Relaxed structures: Fddd BaAu2P4(001) on Fddd InOF(100)

3 cells of BaAu2P4(001) on 2 of InOF(100), with [100] along [01-1]; the film is strained by +2.8% and −4.1% in the plane and +0.8% along its normal. The learned potential PET-MAD placed the film on the substrate, for up to three pairs of terminations. DFT then relaxed up to 6 Å on each side of the interface, with the rest of the substrate held and the rest of the film rigid, and the same atoms of each slab alone.

The interface (30 Au, 15 Ba, 44 F, 44 In, 44 O and 60 P atoms), relaxed in r2SCAN+rVV10:
237
Lattice="6.6107 0 0 -2.5734 12.9685 0 0 0 60.48" pbc="T T F"
F 1.167 0.88 6.535
F -0.12 7.365 6.535
In 1.622 1.986 8.078
O 3.797 2.24 8.062
In 0.335 8.47 8.078
O 2.511 8.724 8.062
O 1.707 4.08 8.173
O 0.42 10.565 8.173
In 3.78 4.215 8.534
In 2.494 10.7 8.534
F -0.969 5.085 8.662
F -2.255 11.57 8.662
F -0.238 1.673 9.09
F -1.525 8.157 9.09
O 2.239 0.848 9.825
In 4.409 1.276 9.811
In 0.893 5.169 9.772
O 0.952 7.332 9.825
In 3.122 7.76 9.811
In -0.394 11.653 9.772
O 3.117 5.634 9.922
O 1.83 12.118 9.922
F 4.416 3.374 10.581
F 3.129 9.858 10.581
F 1.043 3.311 10.832
F -0.244 9.795 10.832
O 5.526 0.945 11.616
In 1.074 1.32 11.571
O -0.235 5.61 11.583
O 4.239 7.429 11.616
In -0.213 7.805 11.571
O -1.522 12.094 11.583
In 4.233 5.269 11.717
In 2.947 11.753 11.717
F 2.996 1.722 12.433
F 1.709 8.207 12.433
F 2.338 4.923 12.559
F 1.051 11.408 12.559
In 4.902 1.944 13.375
O 0.436 2.356 13.375
O 4.888 4.129 13.375
In 0.422 4.54 13.375
In 3.615 8.429 13.375
O -0.85 8.84 13.375
O 3.601 10.613 13.375
In -0.865 11.024 13.375
F 1.653 0 14.256
F 4.958 0 14.256
F 0.366 6.484 14.256
F 3.671 6.484 14.256
In 1.597 1.944 15.136
O 3.742 2.356 15.136
O 1.582 4.129 15.137
In 3.727 4.54 15.136
In 0.31 8.429 15.136
O 2.455 8.84 15.136
O 0.296 10.613 15.137
In 2.441 11.024 15.136
F -0.322 1.621 16.017
F -0.965 4.863 16.017
F -1.608 8.105 16.017
F -2.252 11.348 16.017
O 2.226 0.886 16.898
In 4.371 1.298 16.898
In 0.953 5.187 16.898
O 3.098 5.598 16.898
O 0.939 7.371 16.898
In 3.084 7.782 16.898
In -0.334 11.671 16.898
O 1.812 12.082 16.898
F 1.009 3.242 17.778
F 4.315 3.242 17.778
F -0.277 9.726 17.778
F 3.028 9.726 17.778
O 5.531 0.886 18.659
In 1.065 1.298 18.659
In 4.259 5.187 18.659
O -0.207 5.598 18.659
O 4.244 7.371 18.659
In -0.221 7.782 18.659
In 2.972 11.671 18.659
O -1.494 12.082 18.659
F 2.984 1.621 19.54
F 2.34 4.863 19.54
F 1.697 8.105 19.54
F 1.054 11.348 19.54
In 4.902 1.944 20.42
O 0.436 2.356 20.42
O 4.888 4.129 20.42
In 0.422 4.54 20.42
In 3.615 8.429 20.42
O -0.85 8.84 20.42
O 3.601 10.613 20.42
In -0.865 11.024 20.42
F 5.062 0.042 21.349
F 3.642 6.482 21.28
F 0.326 6.45 21.352
F -1.009 12.891 21.557
In 3.683 4.541 22.126
In 2.349 11.033 22.09
In 1.561 1.958 22.238
O 3.722 2.348 22.196
O 1.53 4.115 22.224
In 0.307 8.418 22.181
O 2.43 8.871 22.181
O 0.236 10.617 22.158
F 4.953 8.204 22.911
F 5.594 4.901 23.225
F -0.301 1.698 23.281
F 4.155 11.189 23.298
In -0.429 11.753 23.843
O 3.099 5.61 23.882
In 3.121 7.839 23.934
O 1.699 12.079 23.876
In 4.313 1.321 23.996
In 1.013 5.197 23.997
O 0.975 7.401 23.953
O 2.17 0.982 24.091
F -0.286 9.79 24.714
F 4.421 3.209 24.907
F 1.181 3.337 25.122
F 2.679 9.607 25.121
In 4.623 5.266 25.328
In 3.054 11.61 25.429
O 4.421 7.388 25.508
O -1.536 12.115 25.642
In -0.182 7.885 25.701
O 5.311 0.746 25.79
In 0.781 1.344 25.805
O 0.004 5.643 25.801
F 3.429 4.647 26.839
Au -0.575 11.17 27.254
F 2.981 11.478 27.538
P 1.199 8.381 27.766
Ba 1.37 5.12 27.999
Au 3.431 7.67 28.066
Ba 4.3 0.691 28.282
P 1.087 1.923 28.348
P 0.679 10.12 28.784
P -1.207 6.921 29.166
Au 5.893 3.233 29.253
P 4.384 4.997 29.548
P 1.284 0.132 29.662
Ba 3.788 10.226 29.857
P 0.288 0.569 31.626
P -0.245 2.661 31.644
P 3.216 7.078 31.634
P 0.875 9.168 31.632
P 0.172 11.232 31.622
P 3.783 4.998 31.674
Au -1.16 7.949 31.659
Au 1.822 3.746 31.793
Au 2.224 12.43 31.77
Au 3.359 1.601 33.411
Au 0.298 5.924 33.411
Au 3.847 10.247 33.411
P 1.261 0.469 33.642
P 5.463 2.725 33.645
P 4.811 4.791 33.642
P 2.401 7.048 33.645
P 1.749 9.114 33.642
P -0.66 11.371 33.645
Ba 1.83 3.759 35.395
Ba -1.231 8.082 35.395
Ba 2.318 12.405 35.395
P 2.054 0.436 37.105
P 4.673 2.761 37.11
P 5.603 4.759 37.105
P 1.612 7.084 37.11
P 2.542 9.082 37.105
P -1.449 11.407 37.11
Au 0.058 1.597 37.276
Au 3.608 5.92 37.276
Au 0.546 10.243 37.276
Au 1.832 3.759 38.997
Au -1.229 8.082 38.997
Au 2.32 12.405 38.997
P 2.897 0.602 39.159
P 3.831 2.598 39.163
P -0.165 4.925 39.159
P 0.769 6.921 39.163
P 3.385 9.248 39.159
P 4.319 11.243 39.163
Ba 0.054 1.596 40.879
Ba 3.603 5.919 40.879
Ba 0.542 10.242 40.879
P 3.69 0.564 42.625
P 3.04 2.631 42.632
P 0.628 4.886 42.625
P -0.022 6.953 42.632
P 4.178 9.209 42.625
P 3.528 11.276 42.632
Au 5.136 3.763 42.861
Au 2.075 8.086 42.861
Au -0.987 12.409 42.861
Au 0.054 1.601 44.425
Au 3.603 5.924 44.425
Au 0.542 10.247 44.425
P 4.567 0.469 44.656
P 2.157 2.725 44.659
P 1.505 4.791 44.656
P -0.904 7.048 44.659
P -1.556 9.114 44.656
P 2.645 11.371 44.659
Ba 5.135 3.759 46.408
Ba 2.074 8.082 46.408
Ba -0.987 12.405 46.408
P 5.359 0.436 48.119
P 1.368 2.761 48.124
P 2.298 4.759 48.119
P 4.917 7.084 48.124
P -0.763 9.082 48.119
P 1.856 11.407 48.124
Au 3.364 1.597 48.29
Au 0.302 5.92 48.29
Au 3.852 10.243 48.29
Au 5.13 3.775 50.016
Au 2.068 8.097 50.016
Au -0.993 12.42 50.016
P 6.171 0.602 50.172
P 0.515 2.593 50.182
P 3.11 4.924 50.172
P 4.065 6.916 50.182
P 0.049 9.247 50.172
P 1.003 11.239 50.182
Ba 3.358 1.588 51.903
Ba 0.297 5.911 51.903
Ba 3.846 10.234 51.903
P 0.105 2.653 53.249
P 3.655 6.976 53.249
P 0.593 11.299 53.249
Au 2.048 3.906 53.753
Au -1.013 8.229 53.753
Au 2.536 12.552 53.753
P 0.5 0.768 53.964
P 4.049 5.091 53.964
P 0.988 9.414 53.964

The strained slab of Fddd BaAu2P4(001) alone (30 Au, 15 Ba and 60 P atoms), relaxed in r2SCAN+rVV10:
105
Lattice="6.6107 0 0 -2.5734 12.9685 0 0 0 40.32" pbc="T T F"
P 0.826 8.918 6.804
P 3.355 12.818 7.266
Au -1.216 11.62 7.419
Au 2.799 7.865 7.485
P 0.83 10.622 7.947
P 0.33 1.466 8.067
P 4.728 6.88 8.418
Au 5.625 3.18 8.841
Ba 3.276 0.823 9.166
P 4.131 4.954 9.187
Ba 0.914 6.146 9.422
Ba 3.669 10.024 9.659
P 0.368 0.541 11.384
P -0.342 2.6 11.412
P 3.74 4.959 11.43
P 0.859 9.196 11.393
P 0.181 11.261 11.405
P 3.257 7.062 11.46
Au 1.738 3.713 11.608
Au -1.187 8.02 11.61
Au 2.309 12.376 11.631
Au 3.312 1.592 13.207
Au 0.251 5.915 13.207
Au 3.8 10.237 13.207
P 1.214 0.459 13.438
P 5.416 2.715 13.441
P 4.764 4.782 13.438
P 2.354 7.038 13.441
P 1.702 9.104 13.438
P -0.707 11.361 13.441
Ba 1.783 3.749 15.191
Ba -1.278 8.072 15.191
Ba 2.271 12.395 15.191
P 2.007 0.426 16.901
P 4.626 2.751 16.906
P 5.556 4.749 16.901
P 1.565 7.074 16.906
P 2.495 9.072 16.901
P -1.496 11.397 16.906
Au 0.012 1.587 17.073
Au 3.561 5.91 17.073
Au 0.499 10.233 17.073
Au 1.785 3.749 18.793
Au -1.276 8.072 18.793
Au 2.273 12.395 18.793
P 2.85 0.592 18.955
P 3.784 2.588 18.959
P -0.211 4.915 18.955
P 0.722 6.911 18.959
P 3.338 9.238 18.955
P 4.272 11.234 18.959
Ba 0.007 1.586 20.675
Ba 3.556 5.909 20.675
Ba 0.495 10.232 20.675
P 3.643 0.554 22.421
P 2.993 2.621 22.428
P 0.582 4.877 22.421
P -0.069 6.944 22.428
P 4.131 9.199 22.421
P 3.481 11.266 22.428
Au 5.089 3.753 22.657
Au 2.028 8.076 22.657
Au -1.034 12.399 22.657
Au 0.007 1.592 24.221
Au 3.556 5.915 24.221
Au 0.495 10.237 24.221
P 4.52 0.459 24.452
P 2.11 2.715 24.455
P 1.458 4.782 24.452
P -0.951 7.038 24.455
P -1.603 9.104 24.452
P 2.598 11.361 24.455
Ba 5.089 3.749 26.204
Ba 2.027 8.072 26.204
Ba -1.034 12.395 26.204
P 5.312 0.426 27.915
P 1.321 2.751 27.92
P 2.251 4.749 27.915
P 4.87 7.074 27.92
P -0.81 9.072 27.915
P 1.809 11.397 27.92
Au 3.317 1.587 28.086
Au 0.255 5.91 28.086
Au 3.805 10.233 28.086
Au 5.083 3.765 29.812
Au 2.021 8.088 29.812
Au -1.04 12.411 29.812
P 6.125 0.592 29.968
P 0.468 2.584 29.978
P 3.063 4.915 29.968
P 4.018 6.907 29.978
P 0.002 9.237 29.968
P 0.956 11.229 29.978
Ba 3.312 1.578 31.699
Ba 0.25 5.901 31.699
Ba 3.8 10.224 31.699
P 0.058 2.644 33.045
P 3.608 6.966 33.045
P 0.546 11.289 33.045
Au 2.001 3.896 33.55
Au -1.06 8.219 33.55
Au 2.489 12.542 33.55
P 0.453 0.758 33.76
P 4.003 5.081 33.76
P 0.941 9.404 33.76
